Relaxed surfaces of Zr3TiC2N2 (R-3m)

Miller indices refer to the conventional cell with roughly a = 3.2 Å, c = 31.5 Å. A slab's termination, or an adsorbate's site, needn't be the most stable one. Unless it was free, the lattice is the bulk crystal's, which may come from another functional.

A (01-18) slab (8 C, 8 N, 4 Ti and 12 Zr atoms), relaxed in RPBE:
32
Lattice="3.2557 0 0 0 12.9674 0 0 0 22.0177" pbc="T T F"
N 1.628 8.1 7.542
N 1.628 11.27 7.516
C 1.628 1.66 7.595
C 1.628 4.755 7.563
Zr 0 6.345 7.632
Zr 0 9.705 7.648
Zr 0 0.071 7.658
Ti 0 3.167 7.767
C 0 3.122 9.829
N 0 6.429 9.771
N 0 9.7 9.753
C 0 0.031 9.862
Ti 1.628 1.566 9.905
Zr 1.628 4.745 9.887
Zr 1.628 8.043 9.906
Zr 1.628 11.403 9.903
Zr 0 3.088 12.114
Zr 0 6.448 12.112
Zr 0 9.747 12.131
Ti 0 12.926 12.113
C 1.628 1.493 12.155
N 1.628 8.062 12.247
C 1.628 11.369 12.189
N 1.628 4.792 12.265
Ti 1.628 11.325 14.251
Zr 1.628 1.453 14.36
Zr 1.628 4.787 14.37
Zr 1.628 8.147 14.386
C 0 12.831 14.422
N 0 3.222 14.502
N 0 6.391 14.475
C 0 9.737 14.454

A (01-18) slab with H added as an adsorbate (16 C, 1 H, 16 N, 8 Ti and 24 Zr atoms), relaxed in RPBE with the first 32 atoms held:
65
Lattice="6.5114 0 0 0 12.9674 0 0 0 22.0177" pbc="T T F"
C 1.628 1.66 6.345
C 4.884 1.66 6.345
C 1.628 4.755 6.313
C 4.884 4.755 6.313
N 1.628 8.1 6.292
N 4.884 8.1 6.292
N 1.628 11.27 6.266
N 4.884 11.27 6.266
Zr 0 0.071 6.408
Zr 3.256 0.071 6.408
Zr 0 6.345 6.382
Zr 3.256 6.345 6.382
Zr 0 9.705 6.398
Zr 3.256 9.705 6.398
Ti 0 3.167 6.517
Ti 3.256 3.167 6.517
N 0 6.429 8.521
N 3.256 6.429 8.521
N 0 9.7 8.503
N 3.256 9.7 8.503
C 0 0.031 8.612
C 3.256 0.031 8.612
C 0 3.122 8.579
C 3.256 3.122 8.579
Zr 1.628 4.745 8.637
Zr 4.884 4.745 8.637
Ti 1.628 1.566 8.655
Ti 4.884 1.566 8.655
Zr 1.628 8.043 8.656
Zr 4.884 8.043 8.656
Zr 1.628 11.403 8.653
Zr 4.884 11.403 8.653
C 1.625 1.493 10.914
C 4.887 1.493 10.914
Zr 0 3.09 10.864
Zr 3.256 3.099 10.857
Zr 0 6.451 10.859
Zr 3.256 6.45 10.856
Zr 0 9.742 10.881
Zr 3.256 9.728 10.851
C 1.628 11.373 10.944
C 4.883 11.373 10.944
Ti 0 12.91 10.853
Ti 3.256 12.927 10.858
N 1.625 4.795 11.013
N 4.886 4.795 11.013
N 1.624 8.057 10.995
N 4.887 8.057 10.995
Ti 1.687 11.3 12.985
Ti 4.824 11.3 12.985
Zr 1.656 1.495 13.105
Zr 4.856 1.495 13.105
Zr 1.626 4.8 13.118
Zr 4.885 4.8 13.118
Zr 1.625 8.139 13.128
Zr 4.886 8.139 13.128
N 0 3.236 13.248
N 0 6.396 13.23
N 3.256 6.399 13.242
C 0 9.722 13.207
C 3.256 9.758 13.199
C 3.256 12.842 13.163
N 3.256 3.208 13.271
C 0 12.865 13.281
H 0 12.252 14.233

A (01-18) slab with H added as an adsorbate (16 C, 1 H, 16 N, 8 Ti and 24 Zr atoms), relaxed in RPBE with the first 32 atoms held:
65
Lattice="6.5114 0 0 0 12.9674 0 0 0 22.0177" pbc="T T F"
C 1.628 1.66 6.345
C 4.884 1.66 6.345
C 1.628 4.755 6.313
C 4.884 4.755 6.313
N 1.628 8.1 6.292
N 4.884 8.1 6.292
N 1.628 11.27 6.266
N 4.884 11.27 6.266
Zr 0 0.071 6.408
Zr 3.256 0.071 6.408
Zr 0 6.345 6.382
Zr 3.256 6.345 6.382
Zr 0 9.705 6.398
Zr 3.256 9.705 6.398
Ti 0 3.167 6.517
Ti 3.256 3.167 6.517
N 0 6.429 8.521
N 3.256 6.429 8.521
N 0 9.7 8.503
N 3.256 9.7 8.503
C 0 0.031 8.612
C 3.256 0.031 8.612
C 0 3.122 8.579
C 3.256 3.122 8.579
Zr 1.628 4.745 8.637
Zr 4.884 4.745 8.637
Ti 1.628 1.566 8.655
Ti 4.884 1.566 8.655
Zr 1.628 8.043 8.656
Zr 4.884 8.043 8.656
Zr 1.628 11.403 8.653
Zr 4.884 11.403 8.653
C 1.628 1.496 10.908
C 4.884 1.5 10.901
Zr 0.016 3.11 10.88
Zr 3.239 3.11 10.88
Zr 0.021 6.417 10.885
Zr 3.235 6.417 10.885
Zr 0.001 9.738 10.879
Zr 3.255 9.738 10.879
C 1.628 11.366 10.938
C 4.884 11.365 10.936
Ti 0 12.93 10.862
Ti 3.256 12.93 10.862
N 1.628 4.807 10.978
N 4.884 4.797 11.031
N 1.628 8.048 11.006
N 4.884 8.047 11.001
Ti 1.628 11.316 12.998
Ti 4.884 11.325 12.996
Zr 1.628 1.448 13.119
Zr 4.884 1.461 13.103
Zr 4.884 4.786 13.147
Zr 4.884 8.143 13.137
N 3.263 3.209 13.237
N 6.504 3.209 13.237
N 3.266 6.398 13.191
N 6.501 6.398 13.191
Zr 1.628 8.131 13.151
C 0 9.733 13.201
C 3.255 9.733 13.201
C 0 12.83 13.167
C 3.256 12.83 13.167
Zr 1.628 4.768 13.382
H 1.628 4.887 15.312

A (01-18) slab with N added as an adsorbate (16 C, 17 N, 8 Ti and 24 Zr atoms), relaxed in RPBE with the first 32 atoms held:
65
Lattice="6.5114 0 0 0 12.9674 0 0 0 22.0177" pbc="T T F"
C 1.628 1.66 6.345
C 4.884 1.66 6.345
C 1.628 4.755 6.313
C 4.884 4.755 6.313
N 1.628 8.1 6.292
N 4.884 8.1 6.292
N 1.628 11.27 6.266
N 4.884 11.27 6.266
Zr 0 0.071 6.408
Zr 3.256 0.071 6.408
Zr 0 6.345 6.382
Zr 3.256 6.345 6.382
Zr 0 9.705 6.398
Zr 3.256 9.705 6.398
Ti 0 3.167 6.517
Ti 3.256 3.167 6.517
N 0 6.429 8.521
N 3.256 6.429 8.521
N 0 9.7 8.503
N 3.256 9.7 8.503
C 0 0.031 8.612
C 3.256 0.031 8.612
C 0 3.122 8.579
C 3.256 3.122 8.579
Zr 1.628 4.745 8.637
Zr 4.884 4.745 8.637
Ti 1.628 1.566 8.655
Ti 4.884 1.566 8.655
Zr 1.628 8.043 8.656
Zr 4.884 8.043 8.656
Zr 1.628 11.403 8.653
Zr 4.884 11.403 8.653
Ti 3.256 12.934 10.841
C 1.624 1.503 10.896
C 4.887 1.503 10.896
Zr 0 3.089 10.857
Zr 3.256 3.091 10.857
Zr 0 6.461 10.872
Zr 3.256 6.455 10.862
Zr 3.256 9.725 10.878
C 1.632 11.377 10.937
C 4.88 11.377 10.937
Ti 0 12.936 10.857
N 1.619 4.788 11.012
N 4.892 4.788 11.012
N 1.645 8.057 10.983
N 4.866 8.057 10.983
Zr 0 9.746 10.976
Ti 1.696 11.38 12.981
Ti 4.815 11.38 12.981
Zr 1.623 1.473 13.105
Zr 4.889 1.473 13.105
Zr 1.622 4.781 13.112
Zr 4.889 4.781 13.112
N 0 3.221 13.249
N 0 6.329 13.177
N 3.256 6.427 13.235
Zr 1.646 8.122 13.205
Zr 4.866 8.122 13.205
C 3.256 9.742 13.2
C 0 9.785 13.224
C 3.256 12.846 13.167
C 0 12.853 13.179
N 3.256 3.221 13.252
N 0 9.081 14.375

A (01-18) slab with N added as an adsorbate (16 C, 17 N, 8 Ti and 24 Zr atoms), relaxed in RPBE with the first 32 atoms held:
65
Lattice="6.5114 0 0 0 12.9674 0 0 0 22.0177" pbc="T T F"
C 1.628 1.66 6.345
C 4.884 1.66 6.345
C 1.628 4.755 6.313
C 4.884 4.755 6.313
N 1.628 8.1 6.292
N 4.884 8.1 6.292
N 1.628 11.27 6.266
N 4.884 11.27 6.266
Zr 0 0.071 6.408
Zr 3.256 0.071 6.408
Zr 0 6.345 6.382
Zr 3.256 6.345 6.382
Zr 0 9.705 6.398
Zr 3.256 9.705 6.398
Ti 0 3.167 6.517
Ti 3.256 3.167 6.517
N 0 6.429 8.521
N 3.256 6.429 8.521
N 0 9.7 8.503
N 3.256 9.7 8.503
C 0 0.031 8.612
C 3.256 0.031 8.612
C 0 3.122 8.579
C 3.256 3.122 8.579
Zr 1.628 4.745 8.637
Zr 4.884 4.745 8.637
Ti 1.628 1.566 8.655
Ti 4.884 1.566 8.655
Zr 1.628 8.043 8.656
Zr 4.884 8.043 8.656
Zr 1.628 11.403 8.653
Zr 4.884 11.403 8.653
C 1.634 1.488 10.906
C 4.877 1.488 10.906
Zr 0 3.079 10.886
Zr 3.256 3.082 10.865
Zr 0 6.446 10.853
Zr 3.256 6.445 10.85
Zr 0 9.741 10.88
Zr 3.256 9.731 10.852
C 1.627 11.366 10.944
C 4.884 11.366 10.944
Ti 0 12.935 10.891
Ti 3.256 12.931 10.858
N 1.627 4.799 11.007
N 4.885 4.799 11.007
N 1.624 8.054 10.99
N 4.888 8.054 10.991
Ti 1.69 11.275 12.988
Ti 4.821 11.275 12.988
Zr 1.618 4.801 13.111
Zr 4.894 4.801 13.111
Zr 1.625 8.137 13.128
Zr 4.886 8.137 13.128
Zr 1.663 1.472 13.182
Zr 4.849 1.471 13.182
N 0 3.32 13.204
N 0 6.396 13.217
N 3.256 6.393 13.225
C 0 9.715 13.204
C 3.256 9.734 13.204
C 3.256 12.828 13.162
N 3.256 3.177 13.26
C 0 12.728 13.291
N 0 0.633 14.328
